Relaxed surfaces of FeRuTe2Se2 (Pm)

Miller indices refer to the conventional cell with roughly a = 5.0 Å, b = 3.8 Å, c = 6.1 Å, beta = 90.2°. A slab's termination, or an adsorbate's site, needn't be the most stable one. Unless it was free, the lattice is the bulk crystal's, which may come from another functional.

A (110) slab (5 Fe, 5 Ru, 10 Se and 10 Te atoms), relaxed in r2SCAN+rVV10 with the first 10 atoms held:
30
Lattice="6.1039 0 0 0.0122 6.3297 0 0 0 27.9409" pbc="T T F"
Te 0.766 1.26 11.6
Se 2.205 4.483 11.556
Te 3.872 2.136 13.327
Se 5.333 5.341 13.297
Ru 3.053 4.496 13.935
Fe 6.103 1.242 14.002
Se 2.193 0.45 14.6
Te 0.766 3.556 14.644
Se 5.321 1.308 16.34
Te 3.872 4.433 16.371
Te 3.924 4.012 7.22
Se 5.319 0.968 7.409
Ru 3.129 0.001 7.991
Fe 6.041 3.043 8.14
Se 2.196 2.307 8.45
Te 0.797 5.403 8.503
Se 5.318 3.105 10.294
Te 3.902 6.183 10.327
Ru 3.064 2.194 10.892
Fe 0.014 5.266 10.973
Ru 3.036 0.481 16.984
Fe 6.105 3.526 17.031
Se 2.169 2.699 17.639
Te 0.775 5.824 17.622
Se 5.266 3.508 19.4
Te 3.839 0.291 19.501
Ru 2.93 2.71 19.869
Fe 0.042 5.72 19.884
Se 2.097 4.868 20.566
Te 0.711 1.668 20.687

A (010) slab (8 Fe, 8 Ru, 16 Se and 16 Te atoms), relaxed in r2SCAN+rVV10:
48
Lattice="6.1039 0 0 0.0244 10.1047 0 0 0 29.6718" pbc="T T F"
Te 3.885 4.839 7.203
Se 2.14 2.79 7.334
Fe 6.094 3.698 7.553
Te 0.784 0.135 9.041
Ru 2.997 1.415 9.201
Se 5.314 2.364 9.212
Te 0.786 5.268 9.185
Ru 3.118 6.321 9.223
Se 5.295 7.402 9.218
Se 2.199 2.695 11.033
Fe 0.022 3.719 11.045
Te 3.896 4.838 11.047
Se 2.223 7.801 11.029
Fe 0.032 8.776 11.035
Te 3.907 9.894 10.996
Te 0.776 0.135 12.916
Ru 3.058 1.32 12.919
Se 5.345 2.372 12.938
Te 0.79 5.191 12.941
Ru 3.083 6.362 12.929
Se 5.356 7.433 12.929
Se 2.216 2.735 14.832
Fe 0.025 3.726 14.845
Te 3.899 4.849 14.843
Se 2.228 7.787 14.84
Fe 0.037 8.778 14.827
Te 3.912 9.902 14.829
Te 0.778 0.138 16.731
Ru 3.071 1.309 16.743
Se 5.344 2.381 16.743
Se 5.358 7.425 16.734
Te 0.789 5.187 16.756
Ru 3.07 6.373 16.753
Se 2.211 2.749 18.643
Fe 0.02 3.723 18.637
Se 2.211 7.747 18.639
Fe 0.034 8.771 18.627
Te 3.908 9.89 18.625
Te 3.895 4.841 18.676
Ru 3.106 1.268 20.449
Te 0.774 0.216 20.487
Se 5.282 2.35 20.454
Ru 3.009 6.468 20.471
Se 5.327 7.416 20.46
Te 0.796 5.187 20.63
Fe 6.106 8.75 22.119
Se 2.152 7.842 22.338
Te 3.898 9.892 22.469

A (001) slab (3 Fe, 3 Ru, 6 Se and 6 Te atoms), relaxed in r2SCAN+rVV10 with the first 8 atoms held:
18
Lattice="3.8129 0 0 0 5.0524 0 0 0 31.2773" pbc="T T F"
Te 0 0.192 11.86
Se 1.906 2.664 13.314
Fe 0 1.307 14.093
Te 1.906 4.897 14.856
Se 0 2.294 16.289
Ru 1.906 3.714 17.14
Te 0 0.177 17.963
Se 1.906 2.65 19.418
Se 1.906 2.607 7.264
Fe 0 1.415 8.106
Te 1.906 4.892 8.676
Se 0 2.314 10.2
Ru 1.906 3.72 11.033
Fe 0 1.291 20.204
Te 1.906 4.901 20.965
Se 0 2.302 22.387
Ru 1.906 3.724 23.145
Te 0 0.144 24.167

A (10-2) slab (10 Fe, 10 Ru, 20 Se and 20 Te atoms), relaxed in r2SCAN+rVV10 with the first 14 atoms held:
60
Lattice="7.6259 0 0 0 11.7926 0 0 0 27.4955" pbc="T T F"
Fe 0 6.338 12.44
Fe 3.813 6.338 12.44
Te 1.906 2.871 13.645
Te 5.719 2.871 13.645
Se 0 0.034 13.688
Se 3.813 0.034 13.688
Ru 1.906 10.171 13.694
Ru 5.719 10.171 13.694
Se 1.906 5.579 13.81
Se 5.719 5.579 13.81
Te 0 8.448 13.774
Te 3.813 8.448 13.774
Fe 0 2.015 15.055
Fe 3.813 2.015 15.055
Te 0 5.479 7.947
Te 1.852 11.491 8.315
Te 5.774 11.491 8.315
Te 3.813 5.179 8.416
Se 0 8.614 8.429
Se 3.813 8.901 8.362
Se 1.945 2.425 8.565
Se 5.681 2.425 8.565
Ru 2.167 7.114 8.559
Ru 5.459 7.114 8.559
Fe 0 3.319 9.307
Fe 0 10.615 9.848
Fe 3.813 10.718 9.838
Se 3.813 4.377 11.044
Te 1.932 7.197 11.019
Te 5.694 7.197 11.019
Te 0 0.938 11.126
Te 3.813 0.993 11.139
Ru 1.89 2.735 11.055
Ru 5.736 2.735 11.055
Se 1.918 9.929 11.188
Se 5.708 9.929 11.188
Se 0 4.338 11.277
Ru 1.911 5.853 16.308
Ru 5.714 5.853 16.308
Se 0 7.491 16.294
Se 3.813 7.515 16.305
Te 1.9 10.314 16.277
Te 5.726 10.314 16.277
Se 1.853 1.235 16.421
Se 5.773 1.235 16.421
Te 3.813 4.123 16.38
Te 0 4.151 16.376
Fe 0 9.412 17.65
Fe 3.813 9.506 17.652
Ru 1.65 1.514 18.764
Ru 5.976 1.514 18.764
Se 3.813 3.041 18.898
Se 0 3.257 18.882
Te 1.894 6.093 18.921
Te 5.732 6.093 18.921
Se 1.986 8.732 19.073
Se 5.64 8.732 19.073
Te 3.813 11.64 19.19
Te 0 11.353 19.25
Fe 3.813 5.058 19.956
